Relaxed surfaces of CsHf3Sc9In8Se24 (R-3m)

Miller indices refer to the conventional cell with roughly a = 7.7 Å, c = 72.3 Å. A slab's termination, or an adsorbate's site, needn't be the most stable one. Unless it was free, the lattice is the bulk crystal's, which may come from another functional.

A (01-12) slab (2 Cs, 6 Hf, 16 In, 18 Sc and 48 Se atoms), relaxed in r2SCAN+rVV10 with the first 53 atoms held:
90
Lattice="7.707 0 0 0 24.5131 0 0 0 32.0658" pbc="T T F"
Se 1.899 23.403 12.497
Se 5.808 23.403 12.497
Sc 3.854 5.221 12.576
Hf 0 5.264 12.559
Sc 1.905 13.833 13.022
Sc 5.802 13.833 13.022
Se 0 20.18 13.017
Se 3.854 20.189 13.051
Se 1.896 3.423 13.332
Se 5.811 3.423 13.332
Se 0 12.222 13.843
Se 3.854 12.211 13.875
In 0 1.08 14.089
In 3.854 1.116 14.055
Sc 1.927 21.484 14.422
Sc 5.78 21.484 14.422
In 0 17.34 14.788
In 3.854 17.375 14.754
Se 0 6.244 14.968
Se 3.854 6.233 15
Se 1.957 15.032 15.511
Se 5.75 15.032 15.511
Sc 1.948 4.622 15.821
Sc 5.759 4.622 15.821
Se 0 22.779 15.792
Se 3.854 22.789 15.826
Sc 0 13.234 16.267
Hf 3.854 13.191 16.284
Se 1.955 19.565 16.346
Se 5.752 19.565 16.346
Se 0 2.826 16.633
Se 3.854 2.808 16.666
Se 1.956 11.615 17.108
Se 5.751 11.615 17.108
In 1.892 0.485 17.312
In 5.815 0.485 17.312
Cs 0 8.622 17.703
Sc 0 20.878 17.703
Hf 3.854 20.878 17.703
In 1.892 16.759 18.094
In 5.815 16.759 18.094
Se 1.956 5.629 18.299
Se 5.751 5.629 18.299
Se 3.854 14.436 18.74
Se 0 14.418 18.773
Sc 0 4.009 19.139
Hf 3.854 4.053 19.122
Se 1.955 22.192 19.061
Se 5.752 22.192 19.061
Sc 1.948 12.622 19.585
Sc 5.759 12.622 19.585
Se 0 18.978 19.615
Se 3.854 18.968 19.58
In 3.854 18.18 8.165
In 0 19.374 8.407
Se 1.896 16.059 8.711
Se 5.811 16.059 8.711
Se 1.873 21.183 9.641
Se 5.834 21.183 9.641
Hf 0 14.615 9.91
Sc 3.854 14.599 9.87
Se 1.884 12.879 10.442
Se 5.823 12.879 10.442
In 1.994 18.045 11.177
In 5.713 18.045 11.177
Se 1.896 6.399 11.314
Se 5.811 6.399 11.314
Hf 0 21.998 11.293
Sc 3.854 22.014 11.264
Cs 3.854 9.422 11.673
Se 3.854 15.701 12.192
Se 0 15.755 12.154
Se 1.961 2.139 19.747
Se 5.746 2.139 19.747
Se 0 11.213 20.437
In 0 24.25 20.563
In 3.854 24.277 20.646
Se 3.854 11.677 20.948
Sc 1.92 20.408 20.894
Sc 5.787 20.408 20.894
Se 0 4.669 21.737
Se 3.854 4.694 21.658
Sc 1.912 2.93 22.193
Sc 5.795 2.93 22.193
Se 0 21.616 22.301
Se 3.854 21.48 22.382
Se 0 1.202 23.085
Se 3.854 1.282 23.174
In 1.935 23.408 24.051
In 5.772 23.408 24.051

A (12-38) slab (5 Cs, 15 Hf, 40 In, 45 Sc and 120 Se atoms), relaxed in r2SCAN+rVV10 with the first 93 atoms held:
225
Lattice="20.3908 0 0 5.826 25.027 0 0 0 30.2787" pbc="T T F"
Cs 5.826 7.089 12.709
Hf 8.739 19.602 12.709
Sc 18.934 19.602 12.709
Hf 21.847 11.394 13.038
Se 9.456 13.125 13.05
Se 3.608 9.934 13.06
Se 13.848 9.924 13.097
Sc 11.636 11.427 13.067
Se 19.697 13.114 13.088
Se 13.108 17.91 13.11
Se 23.283 17.888 13.13
In 7.256 15.308 13.289
In 17.478 15.288 13.252
In 16.763 23.539 13.411
In 6.515 23.551 13.367
Se 8.762 0.73 13.526
Se 10.892 20.972 13.522
Se 18.934 0.733 13.555
Sc 6.562 2.4 13.608
Sc 16.725 2.407 13.581
Se 4.348 3.899 13.592
Se 14.565 3.901 13.566
Se 21.13 20.962 13.557
Sc 5.098 19.263 13.924
Sc 15.293 19.263 13.924
Sc 18.198 11.1 14.241
Se 10.195 9.598 14.283
Se 20.413 9.6 14.257
Sc 8.035 11.092 14.268
Se 5.826 12.766 14.294
Se 15.998 12.77 14.323
Se 9.457 17.564 14.292
Se 19.694 17.554 14.327
In 13.824 14.987 14.438
In 3.681 14.975 14.482
In 13.108 23.238 14.597
In 23.33 23.218 14.56
Se 7.304 20.638 14.719
Se 17.478 20.616 14.739
Se 5.063 0.385 14.76
Se 15.305 0.374 14.799
Hf 2.913 2.105 14.811
Sc 13.125 2.072 14.782
Se 10.913 3.575 14.752
Se 21.152 3.565 14.788
Cs 18.934 6.411 15.139
Sc 11.652 18.924 15.139
Hf 21.847 18.924 15.139
Se 6.565 9.246 15.527
Se 16.717 9.256 15.49
Sc 4.353 10.749 15.496
Hf 14.565 10.716 15.468
Se 12.415 12.436 15.518
Se 22.564 12.447 15.48
Se 5.826 17.232 15.54
Se 16 17.21 15.559
In 10.195 14.61 15.682
In 20.365 14.63 15.718
In 9.48 22.861 15.841
In 19.623 22.873 15.797
Se 1.48 0.051 15.956
Se 11.652 0.055 15.985
Sc 9.443 1.729 16.011
Sc 19.671 1.721 16.038
Se 7.282 3.223 15.996
Se 17.456 3.221 16.022
Se 13.847 20.284 15.987
Se 24 20.294 15.952
Sc 8.011 18.585 16.354
Sc 18.206 18.585 16.354
Se 2.913 8.92 16.713
Se 13.13 8.922 16.687
Sc 10.916 10.422 16.671
Sc 21.143 10.414 16.698
Se 18.934 12.088 16.724
Se 22.565 16.886 16.721
Se 8.716 12.092 16.752
Se 12.412 16.876 16.757
In 6.541 14.309 16.868
In 16.789 14.297 16.912
In 16.048 22.54 16.99
In 5.826 22.56 17.027
Se 20.412 19.96 17.149
Sc 5.842 1.394 17.212
Hf 16.021 1.427 17.241
Se 3.63 2.897 17.182
Se 13.869 2.887 17.218
Se 10.195 19.938 17.168
Se 13.848 24.723 17.229
Se 23.997 24.734 17.19
Cs 11.652 5.732 17.569
Sc 4.369 18.246 17.569
Hf 14.565 18.246 17.569
In 22.125 16.938 8.147
Se 7.192 20.289 8.111
Se 8.081 11.9 8.196
In 5.169 0.688 8.344
Se 18.835 4.814 8.344
Se 3.735 14.595 8.294
Se 2.837 2.367 8.645
Sc 5.771 12.938 8.619
Sc 20.948 3.649 9.09
In 18.228 16.037 9.148
Se 14.063 19.43 9.284
Se 4.277 11.068 9.438
Se 20.378 14.202 9.36
Sc 9.264 20.818 9.395
Se 24.017 18.809 9.479
Sc 22.631 12.777 9.637
In 7.329 24.965 9.574
Se 15.209 4.738 9.72
Se 11.457 22.242 9.899
Se 19.574 1.669 9.994
Hf 17.394 3.609 10.067
Sc 5.818 20.049 10.279
In 14.354 16.71 10.511
In 13.577 24.292 10.479
Se 11.462 3.982 10.631
Se 10.912 10.799 10.607
Se 21.117 10.782 10.597
Se 10.163 18.712 10.607
Hf 8.659 11.901 10.66
Se 16.76 13.931 10.687
Se 20.363 18.514 10.68
Hf 15.957 20.291 10.705
Sc 18.952 12.364 10.769
Se 6.652 13.82 10.849
In 4.433 16.1 10.764
Se 18.07 21.615 10.918
Se 16.035 1.468 11.015
In 23.841 24.359 11.043
Se 5.648 1.295 11.07
Sc 3.491 2.852 11.237
Sc 13.842 3.106 11.231
Se 1.481 4.617 11.242
Se 7.87 21.691 11.349
Sc 12.317 20.079 11.367
Sc 22.573 19.706 11.489
Cs 11.723 7.352 11.668
Se 7.234 10.168 11.847
Se 17.428 10.428 11.752
In 11.089 15.542 11.764
Sc 5.065 11.813 11.897
Se 6.637 18.167 11.914
Se 16.681 18.167 11.856
Sc 15.34 12.004 11.964
Se 13.146 13.522 11.982
Se 23.291 13.482 12.027
In 21.071 15.99 11.991
In 20.241 23.997 12.056
Se 8.031 4.084 12.192
Se 24.704 21.243 12.177
In 10.119 23.668 12.17
Se 12.359 1.014 12.334
Se 2.096 1.02 12.389
Sc 20.347 2.749 12.428
Se 18.178 4.345 12.368
Se 14.506 21.415 12.414
Hf 10.174 2.795 12.468
Hf 7.149 10.094 17.819
Sc 17.559 10.084 17.841
Se 19.699 8.474 17.916
Se 5.123 11.819 17.931
Se 15.343 11.789 17.908
Se 18.99 16.527 17.939
Se 8.736 16.504 18.001
In 13.2 14.078 18.061
Se 9.428 8.817 18.198
Sc 2.134 0.846 18.312
In 23.272 14.336 18.329
Se 16.709 19.708 18.336
Se 20.409 24.372 18.277
Sc 12.381 1.017 18.382
Se 10.228 2.646 18.43
In 12.44 21.601 18.402
In 22.598 22.274 18.436
Se 10.112 24.359 18.354
Se 20.399 2.439 18.503
Se 6.596 19.714 18.463
Cs 5.671 5.441 18.602
Sc 10.887 18.039 18.76
Sc 21.085 17.9 18.938
Se 16.053 8.154 19.013
Sc 3.62 9.758 19.039
Sc 14.044 9.867 19.053
Se 5.243 16.135 19.06
Se 15.411 16.239 19.142
Se 11.874 11.406 19.266
Se 21.821 11.377 19.279
In 19.918 13.599 19.372
Se 16.7 24.018 19.435
Sc 18.913 0.524 19.514
Hf 8.79 0.888 19.584
Se 16.748 2.104 19.65
Se 5.98 8.784 19.635
Se 13.127 19.122 19.598
In 18.967 21.447 19.613
Se 6.534 23.992 19.594
Se 6.569 2.043 19.668
Sc 17.514 17.677 19.67
Se 23.357 19.295 19.661
Hf 7.363 17.748 19.906
In 8.902 22.256 19.863
In 9.227 11.08 20.009
Hf 20.516 9.226 20.206
Se 18.276 11.136 20.28
Se 2.293 8.069 20.525
Se 21.998 15.872 20.51
Sc 15.211 0.146 20.667
In 16.024 12.826 20.666
Se 13.157 1.844 20.805
Sc 24.174 17.186 20.868
Se 9.508 18.517 20.925
Se 19.483 18.839 20.859
In 5.225 20.836 21.05
Se 23.264 23.741 20.955
Sc 16.959 9.126 21.184
Se 14.66 10.353 21.643
In 12.805 12.553 21.721
Sc 17.507 24.99 21.653
Se 19.094 8.038 21.966
Se 9.349 0.906 22.066
Se 5.896 18.101 22.061
Se 19.587 23.448 22.145
In 21.762 21.649 22.384

A (10-17) slab (2 Cs, 6 Hf, 16 In, 18 Sc and 48 Se atoms), relaxed in r2SCAN+rVV10 with the first 26 atoms held:
90
Lattice="7.707 0 0 -3.8535 28.6991 0 0 0 28.455" pbc="T T F"
Sc -1.905 15.305 12.8
Sc 1.905 15.305 12.8
Sc 0 25.498 12.821
Hf 3.854 25.478 12.863
Se 0 28.079 13.832
Se 3.854 28.069 13.796
In 0 11.542 13.921
Se -1.898 17.737 13.911
Se 1.898 17.737 13.911
In 3.854 11.54 13.97
Se 1.955 5.081 14.141
Se 5.752 5.081 14.141
Sc 0 6.967 14.228
Hf 3.854 6.967 14.228
Se 1.955 8.854 14.314
Se 5.752 8.854 14.314
In 0 2.392 14.534
In 3.854 2.395 14.485
Se -1.956 24.896 14.544
Se 1.956 24.896 14.544
Se 3.854 14.555 14.623
Se 0 14.565 14.659
Sc 3.854 17.136 15.634
Hf 0 17.156 15.592
Sc -1.948 27.329 15.655
Sc 1.948 27.329 15.655
Se 0 24.413 8.247
Se 3.854 23.975 8.279
Se 1.962 13.28 8.441
Se 5.745 13.28 8.441
Se 1.889 1.557 8.501
Se 5.818 1.557 8.501
In 3.854 26.767 8.474
Se 1.882 5.195 8.706
Se 5.826 5.195 8.706
Sc 3.854 3.313 8.805
In 0 27.15 8.76
Hf 0 3.277 8.892
Sc -1.877 23.944 10.026
Sc 1.877 23.944 10.026
Sc 0 13.509 10.088
Hf 3.854 13.554 10.059
Se 3.854 15.925 11.015
Se -1.982 26.361 11.031
Se 1.982 26.361 11.031
In 1.88 9.355 11.077
In 5.827 9.355 11.077
Se 0 15.9 11.074
Sc 1.941 5.192 11.303
Sc 5.766 5.192 11.303
Se 0 3.298 11.441
Se 3.854 3.355 11.41
In 1.978 0.675 11.501
In 5.729 0.675 11.501
Cs 3.854 19.586 11.515
Se 0 7.103 11.562
Se 3.854 7.143 11.555
Se 0 23.06 11.699
Se 3.854 23.14 11.778
Se 1.98 12.645 11.923
Se 5.727 12.645 11.923
Se 1.963 1.263 16.57
Se 5.744 1.263 16.57
In 2.012 13.023 16.715
In 5.695 13.023 16.715
Se 0 19.408 16.839
Cs 0 23.053 16.842
Se 3.854 6.889 16.908
Sc 1.916 8.874 16.923
Sc 5.791 8.874 16.923
Se 3.854 19.473 16.924
Se 0 6.946 16.997
In 1.896 4.533 17.12
In 5.811 4.533 17.12
Se 0 10.597 17.286
Se -1.873 16.157 17.36
Se 1.873 16.157 17.36
Se 0 26.68 17.436
Se 3.854 26.693 17.375
Se 3.854 10.473 17.562
Hf 3.854 0.338 18.418
Sc 0 0.366 18.396
Sc -1.973 18.483 18.527
Sc 1.973 18.483 18.527
In 3.854 15.223 19.453
In 0 15.557 19.747
Se 1.966 0.563 20.048
Se 5.741 0.563 20.048
Se 3.854 17.833 20.269
Se 0 18.248 20.277

A (01-18) slab (2 Cs, 6 Hf, 16 In, 18 Sc and 48 Se atoms), relaxed in r2SCAN+rVV10 with the first 33 atoms held:
90
Lattice="7.707 0 0 0 29.9647 0 0 0 28.1938" pbc="T T F"
Sc 0 8.455 11.979
Hf 3.854 8.502 11.983
Cs 0 13.231 12.709
Hf 0 28.213 12.709
Sc 3.854 28.213 12.709
Sc 0 18.006 13.439
Hf 3.854 17.96 13.435
Se 1.956 16.182 13.485
Se 5.751 16.182 13.485
Se 1.957 19.953 13.546
Se 5.75 19.953 13.546
Se 0 25.674 13.559
Se 3.854 25.667 13.595
In 0 22.345 13.907
In 3.854 22.392 13.892
In 1.961 2.123 14.162
In 5.746 2.123 14.162
Se 1.899 28.799 14.504
Se 5.808 28.799 14.504
Se 0 4.494 14.599
Se 3.854 4.524 14.577
Sc 1.905 6.495 14.634
Sc 5.802 6.495 14.634
Se 0 8.303 14.602
Se 3.854 8.327 14.578
Sc 1.927 26.231 15.394
Sc 5.78 26.231 15.394
Se 0 14.17 16.21
Se 3.854 14.194 16.186
Sc 1.948 16.002 16.153
Sc 5.759 16.002 16.153
Se 0 17.973 16.21
Se 3.854 18.003 16.188
Se 3.854 0.106 8.355
Se 0 1.324 8.694
Sc 2.006 0.2 10.047
Sc 5.701 0.2 10.047
In 0 3.415 10.576
Se 0 18.339 10.795
Se 3.854 21.973 10.784
Se 3.854 18.278 10.874
Se 1.888 27.647 10.907
Se 5.819 27.647 10.907
Sc 1.913 20.171 10.977
Sc 5.794 20.171 10.977
Se 0 22.046 10.99
In 1.979 24.657 11.223
In 5.728 24.657 11.223
In 3.854 4.438 11.517
Se 1.946 10.11 11.463
Se 5.761 10.11 11.463
Se 1.962 6.525 11.849
Se 5.745 6.525 11.849
Se 3.854 0.822 11.913
Se 0 0.774 12.075
Se 1.977 23.67 16.349
Se 5.73 23.67 16.349
In 1.821 20.529 16.524
In 5.886 20.529 16.524
In 3.854 0.289 16.844
In 0 0.191 16.87
Se 1.899 2.604 17.158
Se 5.808 2.604 17.158
Se 0 26.894 17.219
Hf 0 4.614 17.326
Se 3.854 26.931 17.274
Sc 3.854 4.555 17.366
Se 1.913 6.371 17.351
Se 5.794 6.371 17.351
Cs 3.854 9.552 17.924
Sc 0 24.466 18.125
Hf 3.854 24.539 18.148
Hf 0 14.032 18.735
Sc 3.854 14.107 18.758
Se 1.882 16.087 18.962
Se 5.825 16.087 18.962
In 0 18.341 19.073
In 3.854 18.295 19.102
Se 1.904 12.504 19.339
Se 5.803 12.504 19.339
Sc 1.934 2.351 19.718
Sc 5.773 2.351 19.718
Se 3.854 0.418 19.805
Se 1.96 24.514 19.842
Se 5.747 24.514 19.842
In 1.885 27.936 19.772
In 5.822 27.936 19.772
Se 0 0.457 19.899
Se 0 4.17 19.942
Se 3.854 4.122 20.018
